Relaxed surfaces of Zn3Si2O7 (P21)

Miller indices refer to the conventional cell with roughly a = 6.5 Å, b = 5.0 Å, c = 18.3 Å, beta = 97.1°. A slab's termination, or an adsorbate's site, needn't be the most stable one. Unless it was free, the lattice is the bulk crystal's, which may come from another functional.

A (001) slab (28 O, 8 Si and 12 Zn atoms), relaxed in r2SCAN with the first 21 atoms held:
48
Lattice="5.0406 0 0 0 6.6278 0 0 0 29.6167" pbc="T T F"
Si 2.76 3.232 11.807
O 4.801 6.552 11.793
O 4.381 3.21 11.891
O 2.193 4.604 12.49
Zn 0.247 4.831 12.519
O 2.171 1.923 12.606
Zn 0.24 1.613 12.653
O 4.7 4.63 14.439
Zn 2.76 4.917 14.391
Zn 2.758 1.691 14.496
O 4.705 1.944 14.525
O 1.86 3.322 15.127
Si 0.239 3.314 15.227
O 2.311 6.593 15.249
O 4.761 3.321 16.783
Si 1.795 6.6 16.805
O 0.174 6.606 16.911
O 2.373 1.331 17.525
Zn 4.318 1.605 17.568
Zn 4.314 5.004 17.618
O 2.371 5.269 17.57
O 4.648 6.581 6.935
Zn 2.865 0.279 7.2
O 4.68 3.868 7.227
Zn 2.868 3.705 7.465
O 1.837 5.304 7.452
Si 0.205 5.29 7.682
O 2.211 1.96 7.86
O 4.937 5.449 9.33
Si 1.983 1.748 9.453
O 0.458 1.365 9.764
O 2.999 0.549 9.903
Si 4.549 0.122 10.192
O 2.31 3.131 10.236
Zn 1.816 1.665 19.428
O 4.897 1.366 19.489
Zn 1.816 4.986 19.477
O 4.895 5.282 19.527
O 2.669 0.021 20.052
Si 4.275 0.022 20.198
O 2.349 3.312 20.26
O 4.702 0.029 21.778
Si 2.645 3.328 21.917
O 4.268 3.333 22.221
Zn 0.251 1.737 22.329
Zn 0.243 4.934 22.305
O 2.06 1.97 22.536
O 2.058 4.707 22.485

A (10-3) slab (84 O, 24 Si and 36 Zn atoms), relaxed in r2SCAN:
144
Lattice="5.0406 0 0 0 25.041 0 0 0 29.8739" pbc="T T F"
O 4.833 3.585 6.951
O 4.823 6.193 7.553
Zn 4.305 1.998 7.686
O 2.556 1.448 7.827
Zn 2.958 6.233 7.753
Si 0.285 4.663 8
O 1.912 4.723 8.148
O 4.758 9.485 8.178
Zn 0.275 7.78 8.691
O 0.276 0.908 8.986
O 2.201 7.506 8.99
O 4.787 12.068 9.042
Si 1.894 1.102 9.229
Si 4.534 10.472 9.384
O 4.701 4.356 9.516
O 4.786 14.693 9.608
Zn 2.769 4.074 9.825
Zn 2.924 14.77 9.856
O 3.021 10.427 9.998
O 2.45 24.822 9.986
Si 0.262 13.186 10.08
Zn 4.303 24.843 10.101
O 1.884 13.235 10.192
O 4.798 17.998 10.287
O 2.182 2.331 10.356
O 4.404 7.101 10.392
Si 2.788 7.147 10.49
O 0.489 10.119 10.642
Zn 0.255 16.292 10.812
O 2.216 5.684 10.95
O 4.756 20.605 10.945
Zn 0.265 5.494 11.051
Si 2.001 9.89 11.127
O 2.187 16.041 11.107
Zn 1.584 20.667 11.146
Si 4.259 19.054 11.336
O 2.268 8.332 11.494
O 2.625 19.125 11.462
O 4.688 12.886 11.572
O 4.802 23.816 11.67
Zn 2.791 12.556 11.889
Zn 2.673 1.521 12.042
O 4.662 1.307 12.244
Zn 4.229 22.101 12.211
O 2.306 21.905 12.441
O 2.258 10.811 12.461
O 4.397 15.584 12.466
Si 2.781 15.633 12.591
O 4.812 4.733 12.785
Si 0.229 24.914 12.792
O 4.843 18.728 12.857
O 1.839 24.993 12.902
O 2.215 14.145 12.983
Zn 0.268 13.957 13.111
Zn 1.721 18.468 13.122
Zn 0.209 2.908 13.311
O 2.135 2.693 13.601
O 4.776 7.243 13.73
O 2.232 16.706 13.701
O 0.118 21.42 13.82
Si 1.735 21.495 13.933
Si 4.534 5.679 14.079
Zn 2.754 9.984 14.127
O 4.7 9.843 14.251
O 2.303 19.993 14.298
O 4.676 24.538 14.268
Zn 4.25 19.781 14.423
Zn 2.747 24.399 14.528
O 3.015 5.513 14.597
Si 0.216 8.397 14.785
O 4.808 13.236 14.837
O 1.838 8.44 14.883
O 4.358 2.313 14.991
O 2.288 22.559 15.036
Si 2.736 2.357 15.089
O 0.494 5.241 15.277
Zn 0.227 11.396 15.346
Zn 1.73 16.013 15.451
O 2.18 0.911 15.623
O 2.155 11.257 15.605
O 4.823 15.802 15.576
Zn 0.233 0.77 15.747
Si 2.013 5.074 15.794
Si 4.255 14.299 15.941
O 2.256 3.51 16.144
O 2.638 14.374 16.053
O 4.753 19.089 16.172
O 4.655 8.061 16.273
Zn 2.729 7.845 16.562
Zn 4.242 17.326 16.751
Zn 2.788 21.837 16.763
O 4.735 21.649 16.891
O 4.36 10.802 16.972
O 2.323 17.066 17.016
O 2.291 6.021 17.089
Si 2.749 10.881 17.081
Si 0.261 20.161 17.283
O 4.826 13.89 17.433
O 1.876 20.21 17.408
O 4.778 24.983 17.413
O 2.142 9.446 17.63
Zn 1.709 13.694 17.663
Zn 0.153 9.233 17.832
Zn 0.27 23.238 17.984
O 2.282 11.979 18.204
O 2.168 22.908 18.301
O 4.788 2.422 18.38
O 0.105 16.669 18.412
Si 1.738 16.74 18.538
Si 4.521 0.863 18.747
Zn 4.104 15.128 18.728
Zn 2.786 5.26 18.823
O 4.707 19.753 18.767
O 4.736 5.069 18.924
O 2.236 15.189 18.929
Zn 2.776 19.502 19.062
O 3.009 0.634 19.232
Si 0.267 3.606 19.384
O 1.884 3.652 19.481
O 4.702 8.423 19.518
O 2.278 17.796 19.587
O 4.404 22.559 19.682
Zn 1.783 10.951 19.773
Si 2.783 22.608 19.794
O 0.501 0.326 19.876
O 4.97 10.973 19.888
Zn 0.248 6.679 20.049
Zn 0.404 21.025 20.017
O 2.266 21.101 20.266
O 2.181 6.397 20.358
Si 2.013 0.281 20.49
Si 4.414 9.651 20.645
O 2.267 23.727 20.832
O 4.721 3.248 20.884
O 2.796 9.845 20.888
Zn 2.795 2.973 21.183
O 2.238 1.269 21.696
O 4.432 6.03 21.726
Si 2.806 6.09 21.874
O 0.035 9.305 22.047
Zn 0.438 4.52 22.121
Zn 1.785 8.756 22.188
O 2.302 4.561 22.321
O 2.312 7.169 22.923
